Relaxed crystal structures

PdAl2Br8 (C2/m), relaxed in r2SCAN+rVV10:
{"group": "C2/m", "cell": {"a": 12.527, "b": 7.796, "c": 7.028, "beta": 94.51}, "sites": [["Pd", "2a", 0, 0, 0], ["Al", "4i", 0.2094, 0, 0.3316], ["Br", "4i", 0.1626, 0, 0.6373], ["Br", "4i", 0.3869, 0, 0.3043], ["Br", "8j", 0.1183, 0.2216, 0.1516]]}

La3AlBr3 (I4132), relaxed in r2SCAN+rVV10:
{"group": "I4_132", "cell": {"a": 12.31}, "sites": [["Al", "8a", 0.125, 0.125, 0.125], ["La", "24g", 0.125, 0.1217, 0.3717], ["Br", "24h", 0.125, 0.3821, 0.8679]]}

Nd3AlBr3 (Pm-3m), relaxed in r2SCAN+rVV10:
{"group": "Pm-3m", "cell": {"a": 5.993}, "sites": [["Nd", "3c", 0, 0.5, 0.5], ["Al", "1b", 0.5, 0.5, 0.5], ["Br", "3d", 0.5, 0, 0]]}

La2YbAlBr3 (P4/mmm), relaxed in r2SCAN+rVV10:
{"group": "P4/mmm", "cell": {"a": 6.076, "c": 6.096}, "sites": [["La", "2e", 0, 0.5, 0.5], ["Yb", "1c", 0.5, 0.5, 0], ["Al", "1d", 0.5, 0.5, 0.5], ["Br", "2f", 0, 0.5, 0], ["Br", "1b", 0, 0, 0.5]]}

CaLa2AlBr3 (P4/mmm), relaxed in r2SCAN+rVV10:
{"group": "P4/mmm", "cell": {"a": 6.099, "c": 6.159}, "sites": [["La", "2e", 0, 0.5, 0.5], ["Ca", "1c", 0.5, 0.5, 0], ["Al", "1d", 0.5, 0.5, 0.5], ["Br", "2f", 0, 0.5, 0], ["Br", "1b", 0, 0, 0.5]]}

Tb3AlBr3 (Pm-3m), relaxed in r2SCAN+rVV10:
{"group": "Pm-3m", "cell": {"a": 5.804}, "sites": [["Tb", "3c", 0, 0.5, 0.5], ["Al", "1b", 0.5, 0.5, 0.5], ["Br", "3d", 0.5, 0, 0]]}

La2NdAlBr3 (P4/mmm), relaxed in r2SCAN+rVV10:
{"group": "P4/mmm", "cell": {"a": 6.105, "c": 6.078}, "sites": [["La", "2e", 0, 0.5, 0.5], ["Nd", "1c", 0.5, 0.5, 0], ["Al", "1d", 0.5, 0.5, 0.5], ["Br", "2f", 0, 0.5, 0], ["Br", "1b", 0, 0, 0.5]]}

La2YAlBr3 (P4/mmm), relaxed in vdW-DF2:
{"group": "P4/mmm", "cell": {"a": 6.245, "c": 6.166}, "sites": [["La", "2e", 0, 0.5, 0.5], ["Y", "1c", 0.5, 0.5, 0], ["Al", "1d", 0.5, 0.5, 0.5], ["Br", "2f", 0, 0.5, 0], ["Br", "1b", 0, 0, 0.5]]}

Pr3Tb3Al2Br6 (Fmmm), relaxed in vdW-DF2:
{"group": "Fmmm", "cell": {"a": 12.242, "b": 12.242, "c": 12.208}, "sites": [["Tb", "4a", 0, 0, 0], ["Tb", "8d", 0.25, 0, 0.25], ["Pr", "4b", 0, 0, 0.5], ["Pr", "8e", 0.25, 0.25, 0], ["Al", "8g", 0.2468, 0, 0], ["Br", "8h", 0, 0.2455, 0], ["Br", "8i", 0, 0, 0.2455], ["Br", "8f", 0.25, 0.25, 0.25]]}

Pr3Tb3Al2Br6 (Fmmm), relaxed in r2SCAN+rVV10:
{"group": "Fmmm", "cell": {"a": 11.867, "b": 11.851, "c": 11.852}, "sites": [["Tb", "4a", 0, 0, 0], ["Tb", "8d", 0.25, 0, 0.25], ["Pr", "4b", 0, 0, 0.5], ["Pr", "8e", 0.25, 0.25, 0], ["Al", "8g", 0.2472, 0, 0], ["Br", "8h", 0, 0.2451, 0], ["Br", "8i", 0, 0, 0.2452], ["Br", "8f", 0.25, 0.25, 0.25]]}
